Relaxed structures: P63/mmc C(0001) on I4/mmm PbF4(001)

14 cells of C(0001) on 4 of PbF4(001), with [1-100] along [100]; the film is strained by +0.6% and −0.4% in the plane and +0.2% along its normal. The learned potential PET-MAD placed the film on the substrate, for up to three pairs of terminations. DFT then relaxed up to 6 Å on each side of the interface, with the rest of the substrate held and the rest of the film rigid, and the same atoms of each slab alone.

The interface (C112F80Pb20), relaxed in r2SCAN+rVV10:
212
Lattice="4.2807 0 0 0 17.1227 0 0 0 46.08" pbc="T T F"
F 4.27 0.003 6.736
F 4.27 4.284 6.736
F 4.27 8.565 6.736
F 4.27 12.845 6.736
Pb 4.277 0.001 8.692
F 4.274 2.141 8.65
F 2.136 4.276 8.65
Pb 4.277 4.282 8.692
F 4.274 6.421 8.65
F 2.136 8.557 8.65
Pb 4.277 8.563 8.692
F 4.274 10.702 8.65
F 2.136 12.838 8.65
Pb 4.277 12.843 8.692
F 4.274 14.983 8.65
F 2.136 17.118 8.65
F 0.001 0.005 10.662
F 2.142 2.143 10.713
F 0.001 4.285 10.662
F 2.142 6.423 10.713
F 0.001 8.566 10.662
F 2.142 10.704 10.713
F 0.001 12.847 10.662
F 2.142 14.985 10.713
F 2.14 0 12.686
F 0 2.14 12.686
Pb 2.14 2.14 12.686
F 2.14 4.281 12.686
F 0 6.421 12.686
Pb 2.14 6.421 12.686
F 2.14 8.561 12.686
F 0 10.702 12.686
Pb 2.14 10.702 12.686
F 2.14 12.842 12.686
F 0 14.982 12.686
Pb 2.14 14.982 12.686
F 0 0 14.55
F 0 4.281 14.55
F 0 8.561 14.55
F 0 12.842 14.55
F 2.14 2.14 14.667
F 2.14 6.421 14.667
F 2.14 10.702 14.667
F 2.14 14.982 14.667
Pb 0 0 16.532
F 2.14 0 16.532
F 0 2.14 16.532
Pb 0 4.281 16.532
F 2.14 4.281 16.532
F 0 6.421 16.532
Pb 0 8.561 16.532
F 2.14 8.561 16.532
F 0 10.702 16.532
Pb 0 12.842 16.532
F 2.14 12.842 16.532
F 0 14.982 16.532
F 2.14 2.14 18.396
F 2.14 6.421 18.396
F 2.14 10.702 18.396
F 2.14 14.982 18.396
F 0 0 18.513
F 0 4.281 18.513
F 0 8.561 18.513
F 0 12.842 18.513
F 2.14 0 20.377
F 0 2.14 20.377
Pb 2.14 2.14 20.377
F 2.14 4.281 20.377
F 0 6.421 20.377
Pb 2.14 6.421 20.377
F 2.14 8.561 20.377
F 0 10.702 20.377
Pb 2.14 10.702 20.377
F 2.14 12.842 20.377
F 0 14.982 20.377
Pb 2.14 14.982 20.377
F 0.001 0.014 22.238
F 0.002 4.296 22.237
F 0.002 8.579 22.215
F 0.003 12.847 22.227
F 2.141 2.146 22.37
F 2.141 6.417 22.37
F 2.141 10.707 22.37
F 2.14 14.983 22.37
Pb 0.003 0.023 24.22
Pb 0.004 4.303 24.217
Pb 0.006 8.586 24.194
Pb 0.006 12.865 24.208
F 2.146 8.582 24.342
F 0.004 10.723 24.348
F 2.143 0.018 24.369
F 0.004 2.164 24.374
F 2.145 4.298 24.37
F 0.004 6.445 24.355
F 2.146 12.857 24.357
F 0.003 15.003 24.369
F 0.002 0.03 26.22
F 0.004 4.311 26.217
F 0.007 8.584 26.192
F 0.005 12.86 26.209
C 0.721 0.133 28.914
C 3.577 0.132 28.914
C 1.438 1.356 28.908
C 2.862 1.354 28.908
C 0.72 2.578 28.902
C 3.576 2.579 28.903
C 1.437 3.801 28.908
C 2.86 3.802 28.909
C 0.719 5.024 28.916
C 3.576 5.026 28.916
C 1.434 6.247 28.914
C 2.859 6.248 28.916
C 0.72 7.471 28.913
C 3.577 7.47 28.914
C 1.437 8.694 28.911
C 2.86 8.693 28.91
C 0.72 9.917 28.911
C 3.577 9.916 28.911
C 1.438 11.14 28.913
C 2.863 11.14 28.914
C 0.72 12.362 28.915
C 3.577 12.364 28.916
C 1.436 13.586 28.907
C 2.86 13.587 28.907
C 0.72 14.809 28.901
C 3.576 14.81 28.902
C 1.436 16.032 28.908
C 2.859 16.032 28.909
C 0.75 0.141 32.299
C 2.175 0.14 32.3
C 0.034 1.364 32.3
C 2.89 1.363 32.301
C 0.749 2.587 32.301
C 2.174 2.586 32.301
C 0.033 3.811 32.302
C 2.889 3.809 32.301
C 0.75 5.034 32.302
C 2.174 5.033 32.303
C 0.034 6.257 32.302
C 2.89 6.256 32.303
C 0.751 7.479 32.303
C 2.175 7.479 32.303
C 0.034 8.702 32.303
C 2.89 8.702 32.303
C 0.75 9.925 32.303
C 2.174 9.925 32.303
C 0.034 11.148 32.302
C 2.89 11.147 32.302
C 0.75 12.372 32.301
C 2.175 12.37 32.302
C 0.034 13.595 32.3
C 2.89 13.594 32.301
C 0.75 14.818 32.3
C 2.174 14.817 32.301
C 0.034 16.041 32.3
C 2.89 16.04 32.299
C 0.689 0.14 35.679
C 3.545 0.14 35.678
C 1.404 1.363 35.678
C 2.829 1.363 35.679
C 0.689 2.586 35.679
C 3.545 2.586 35.678
C 1.404 3.809 35.678
C 2.829 3.809 35.679
C 0.689 5.032 35.679
C 3.545 5.032 35.678
C 1.404 6.255 35.678
C 2.829 6.255 35.679
C 0.689 7.478 35.679
C 3.545 7.478 35.678
C 1.404 8.701 35.678
C 2.829 8.701 35.679
C 0.689 9.924 35.679
C 3.545 9.924 35.678
C 1.404 11.147 35.678
C 2.829 11.147 35.679
C 0.689 12.37 35.679
C 3.545 12.37 35.678
C 1.404 13.593 35.678
C 2.829 13.593 35.679
C 0.689 14.816 35.679
C 3.545 14.816 35.678
C 1.404 16.04 35.678
C 2.829 16.039 35.679
C 0.642 0.13 39.18
C 2.067 0.13 39.18
C 2.783 1.353 39.18
C 4.208 1.353 39.18
C 0.642 2.576 39.18
C 2.067 2.576 39.18
C 2.783 3.799 39.18
C 4.208 3.799 39.18
C 0.642 5.022 39.18
C 2.067 5.022 39.18
C 2.783 6.245 39.18
C 4.208 6.245 39.18
C 0.642 7.468 39.18
C 2.067 7.468 39.18
C 2.783 8.691 39.18
C 4.208 8.691 39.18
C 0.642 9.914 39.18
C 2.067 9.914 39.18
C 2.783 11.137 39.18
C 4.208 11.137 39.18
C 0.642 12.36 39.18
C 2.067 12.36 39.18
C 2.783 13.583 39.18
C 4.208 13.583 39.18
C 0.642 14.806 39.18
C 2.067 14.806 39.18
C 2.783 16.029 39.18
C 4.208 16.029 39.18

The strained slab of P63/mmc C(0001) alone (C112), relaxed in r2SCAN+rVV10:
112
Lattice="4.2807 0 0 0 17.1227 0 0 0 24" pbc="T T F"
C 0.727 0.133 6.992
C 3.585 0.134 6.99
C 1.442 1.357 6.991
C 2.864 1.356 6.991
C 0.722 2.579 6.993
C 3.581 2.578 6.992
C 1.439 3.803 6.991
C 2.862 3.801 6.993
C 0.719 5.026 6.991
C 3.577 5.025 6.991
C 1.438 6.249 6.991
C 2.86 6.249 6.993
C 0.72 7.473 6.992
C 3.578 7.472 6.991
C 1.439 8.695 6.991
C 2.862 8.696 6.992
C 0.725 9.921 6.992
C 3.583 9.918 6.99
C 1.444 11.143 6.991
C 2.866 11.143 6.992
C 0.728 12.367 6.992
C 3.587 12.364 6.991
C 1.447 13.587 6.99
C 2.869 13.587 6.991
C 0.729 14.809 6.992
C 3.587 14.809 6.99
C 1.446 16.032 6.992
C 2.869 16.032 6.992
C 0.855 0.136 10.39
C 2.278 0.135 10.391
C 0.138 1.361 10.391
C 2.995 1.358 10.39
C 0.857 2.582 10.389
C 2.279 2.581 10.39
C 0.136 3.804 10.39
C 2.994 3.804 10.39
C 0.853 5.027 10.391
C 2.277 5.029 10.392
C 0.137 6.252 10.389
C 2.995 6.252 10.389
C 0.853 7.474 10.39
C 2.276 7.474 10.39
C 0.136 8.698 10.391
C 2.993 8.696 10.39
C 0.854 9.921 10.39
C 2.278 9.921 10.391
C 0.136 11.144 10.389
C 2.994 11.144 10.389
C 0.855 12.365 10.39
C 2.278 12.368 10.391
C 0.139 13.59 10.391
C 2.996 13.591 10.39
C 0.855 14.812 10.389
C 2.278 14.814 10.389
C 0.139 16.035 10.391
C 2.997 16.035 10.39
C 0.796 0.139 13.74
C 3.651 0.139 13.74
C 1.511 1.362 13.74
C 2.936 1.362 13.74
C 0.796 2.585 13.74
C 3.651 2.585 13.74
C 1.511 3.808 13.74
C 2.936 3.808 13.74
C 0.796 5.031 13.74
C 3.651 5.031 13.74
C 1.511 6.254 13.74
C 2.936 6.254 13.74
C 0.796 7.477 13.74
C 3.651 7.477 13.74
C 1.511 8.7 13.74
C 2.936 8.7 13.74
C 0.796 9.924 13.74
C 3.651 9.924 13.74
C 1.511 11.147 13.74
C 2.936 11.146 13.74
C 0.796 12.37 13.74
C 3.651 12.37 13.74
C 1.511 13.593 13.74
C 2.936 13.593 13.74
C 0.796 14.816 13.74
C 3.651 14.816 13.74
C 1.511 16.039 13.74
C 2.936 16.039 13.74
C 0.749 0.129 17.241
C 2.174 0.129 17.241
C 0.034 1.352 17.241
C 2.889 1.352 17.241
C 0.749 2.575 17.241
C 2.174 2.575 17.241
C 0.034 3.798 17.241
C 2.889 3.798 17.241
C 0.749 5.021 17.241
C 2.174 5.021 17.241
C 0.034 6.244 17.241
C 2.889 6.244 17.241
C 0.749 7.467 17.241
C 2.174 7.467 17.241
C 0.034 8.69 17.241
C 2.889 8.69 17.241
C 0.749 9.913 17.241
C 2.174 9.913 17.241
C 0.034 11.136 17.241
C 2.889 11.136 17.241
C 0.749 12.36 17.241
C 2.174 12.359 17.241
C 0.034 13.582 17.241
C 2.889 13.583 17.241
C 0.749 14.806 17.241
C 2.174 14.806 17.241
C 0.034 16.029 17.241
C 2.889 16.029 17.241
